Relaxed structures from a DFT study of these cases:
- Ni in place of one Ru atom 0.2 Å below the Ru/Si-terminated CsCl-type RuSi(110) surface
- Ni in place of one Ru atom 2.2 Å below the Ru/Si-terminated CsCl-type RuSi(110) surface
- Ni in place of one Ru atom 4.2 Å below the Ru/Si-terminated CsCl-type RuSi(110) surface

They can include metastable forms, forms that only their symmetry keeps from distorting, and reference structures, such as a clean host or a free molecule. Many lattices were held, and may come from another functional. Learned potentials proposed many of the starting structures, and made any amorphous part.

A slab (1 Ni, 35 Ru and 36 Si atoms), relaxed in rev-vdW-DF2 with the first 24 atoms held:
72
Lattice="8.7915 0 0 -2.9305 8.2887 0 0 0 23.9" pbc="T T F"
Ru 4.396 0 5.5
Si 1.954 0.691 5.5
Ru -0.488 1.381 5.5
Si 5.861 2.072 5.5
Ru 3.419 2.763 5.5
Si 0.977 3.454 5.5
Ru -1.465 4.144 5.5
Si 4.884 4.835 5.5
Ru 2.442 5.526 5.5
Si 0 6.216 5.5
Ru -2.442 6.907 5.5
Si 3.907 7.598 5.5
Si 0 0 7.572
Ru 6.349 0.691 7.572
Si 3.907 1.381 7.572
Ru 1.465 2.072 7.572
Si -0.977 2.763 7.572
Ru 5.373 3.454 7.572
Si 2.93 4.144 7.572
Ru 0.488 4.835 7.572
Si -1.954 5.526 7.572
Ru 4.396 6.216 7.572
Si 1.954 6.907 7.572
Ru -0.489 7.598 7.572
Ru 4.398 0.001 9.638
Si 1.953 0.693 9.642
Ru 8.298 1.38 9.632
Si 5.861 2.073 9.642
Ru 3.424 2.766 9.632
Si 0.977 3.452 9.642
Ru 7.323 4.144 9.637
Si 4.883 4.837 9.643
Ru 2.443 5.528 9.635
Si 0 6.217 9.639
Ru 6.349 6.906 9.635
Si 3.908 7.597 9.643
Si 0.005 0.001 11.722
Ru 6.357 0.695 11.716
Si 3.904 1.38 11.719
Ru 1.466 2.074 11.683
Si -0.973 2.765 11.719
Ru 5.364 3.451 11.716
Si 2.926 4.144 11.722
Ru 0.487 4.838 11.702
Si -1.955 5.526 11.731
Ru 4.396 6.217 11.712
Si 1.955 6.908 11.731
Ru -0.487 7.597 11.703
Ru 4.393 0.002 13.749
Ru -0.441 1.397 13.744
Ru 3.373 2.747 13.744
Ru -1.461 4.142 13.749
Ru 2.439 5.52 13.748
Ru -2.439 6.913 13.748
Si 1.961 0.674 13.815
Si 5.861 2.072 13.83
Si 0.97 3.47 13.815
Si 4.881 4.838 13.841
Si 0 6.216 13.846
Si 3.91 7.596 13.841
Ni 1.466 2.072 15.687
Ru 6.389 0.714 15.76
Ru 5.335 3.432 15.76
Ru 0.503 4.791 15.781
Ru 4.395 6.217 15.78
Ru -0.503 7.643 15.781
Si 0 0.02 15.921
Si 3.909 1.38 15.933
Si -0.978 2.765 15.933
Si 2.93 4.125 15.921
Si 6.825 5.504 15.932
Si 1.966 6.931 15.931

A slab (1 Ni, 35 Ru and 36 Si atoms), relaxed in rev-vdW-DF2 with the first 24 atoms held:
72
Lattice="8.7915 0 0 -2.9305 8.2887 0 0 0 23.9" pbc="T T F"
Ru 4.396 0 5.5
Si 1.954 0.691 5.5
Ru -0.488 1.381 5.5
Si 5.861 2.072 5.5
Ru 3.419 2.763 5.5
Si 0.977 3.454 5.5
Ru -1.465 4.144 5.5
Si 4.884 4.835 5.5
Ru 2.442 5.526 5.5
Si 0 6.216 5.5
Ru -2.442 6.907 5.5
Si 3.907 7.598 5.5
Si 0 0 7.572
Ru 6.349 0.691 7.572
Si 3.907 1.381 7.572
Ru 1.465 2.072 7.572
Si -0.977 2.763 7.572
Ru 5.373 3.454 7.572
Si 2.93 4.144 7.572
Ru 0.488 4.835 7.572
Si -1.954 5.526 7.572
Ru 4.396 6.216 7.572
Si 1.954 6.907 7.572
Ru -0.489 7.598 7.572
Ru 4.396 0 9.633
Si 1.955 0.69 9.642
Ru -0.484 1.382 9.631
Si 5.868 2.071 9.638
Ru 3.431 2.768 9.644
Si 0.975 3.45 9.639
Ru -1.465 4.144 9.636
Si 4.887 4.839 9.639
Ru 2.431 5.52 9.644
Si -0.006 6.218 9.638
Ru 6.345 6.907 9.631
Si 3.907 7.598 9.642
Si 0.001 0 11.722
Ru 6.357 0.697 11.699
Si 3.911 1.375 11.724
Ru 1.47 2.078 11.706
Si -0.972 2.76 11.714
Ru 5.41 3.466 11.725
Si 2.932 4.143 11.724
Ru 0.452 4.822 11.725
Si 6.835 5.527 11.714
Ru 4.393 6.21 11.706
Si 1.952 6.912 11.724
Ru -0.494 7.591 11.698
Ru -0.495 1.413 13.723
Ru 3.448 2.771 13.727
Ni -1.464 4.144 13.693
Ru 2.416 5.513 13.727
Ru 6.358 6.875 13.722
Ru 1.467 8.286 13.723
Si 1.967 0.695 13.825
Si 5.871 2.063 13.821
Si 0.985 3.444 13.819
Si 4.878 4.843 13.819
Si -0.007 6.223 13.821
Si 3.897 7.592 13.826
Ru 1.486 2.079 15.75
Ru 5.467 3.485 15.712
Ru 0.398 4.801 15.713
Ru 6.355 0.685 15.756
Ru 4.38 6.207 15.75
Ru -0.491 7.601 15.755
Si 3.933 1.418 15.928
Si 2.932 4.144 15.924
Si 1.932 6.869 15.928
Si -0.945 2.672 15.995
Si -1.981 5.613 15.993
Si -2.929 8.288 15.988

A slab (1 Ni, 35 Ru and 36 Si atoms), relaxed in rev-vdW-DF2 with the first 24 atoms held:
72
Lattice="8.7915 0 0 -2.9305 8.2887 0 0 0 23.9" pbc="T T F"
Ru 4.396 0 5.5
Si 1.954 0.691 5.5
Ru -0.488 1.381 5.5
Si 5.861 2.072 5.5
Ru 3.419 2.763 5.5
Si 0.977 3.454 5.5
Ru -1.465 4.144 5.5
Si 4.884 4.835 5.5
Ru 2.442 5.526 5.5
Si 0 6.216 5.5
Ru -2.442 6.907 5.5
Si 3.907 7.598 5.5
Si 0 0 7.572
Ru 6.349 0.691 7.572
Si 3.907 1.381 7.572
Ru 1.465 2.072 7.572
Si -0.977 2.763 7.572
Ru 5.373 3.454 7.572
Si 2.93 4.144 7.572
Ru 0.488 4.835 7.572
Si -1.954 5.526 7.572
Ru 4.396 6.216 7.572
Si 1.954 6.907 7.572
Ru -0.489 7.598 7.572
Si 1.948 0.7 9.629
Ru 8.303 1.377 9.634
Si 5.86 2.076 9.639
Ru 3.417 2.755 9.635
Si 0.977 3.453 9.638
Ru -1.463 4.152 9.635
Si 4.885 4.831 9.639
Ru 2.442 5.53 9.634
Si 0.005 6.207 9.629
Si 3.908 7.598 9.64
Ru -2.409 6.919 9.66
Ru 1.432 8.277 9.659
Si 8.781 0.01 11.715
Ru 6.335 0.685 11.693
Si 3.899 1.391 11.716
Ru 1.469 2.044 11.686
Si 7.809 2.76 11.721
Ru 5.372 3.453 11.695
Si 2.936 4.145 11.722
Ru 0.485 4.861 11.685
Si -1.945 5.514 11.715
Ru 4.41 6.22 11.693
Si 1.965 6.894 11.714
Ni -0.489 7.597 11.659
Ru -0.485 1.377 13.72
Ru 3.407 2.752 13.717
Ru -1.452 4.15 13.717
Ru 2.439 5.525 13.72
Ru -2.368 6.93 13.662
Ru 1.393 8.26 13.662
Si 5.849 2.07 13.818
Si 0.977 3.452 13.848
Si 4.896 4.834 13.818
Si 3.907 7.596 13.807
Si 1.944 0.712 13.856
Si 0.011 6.191 13.856
Ru 6.307 0.673 15.723
Ru 5.373 3.452 15.748
Ru 4.439 6.231 15.723
Ru 1.459 2.078 15.78
Ru 0.496 4.826 15.78
Ru -0.488 7.597 15.765
Si -0.01 0.027 15.946
Si 3.894 1.393 15.949
Si -1.939 5.511 15.95
Si 1.964 6.878 15.946
Si 7.801 2.744 15.952
Si 2.945 4.161 15.953
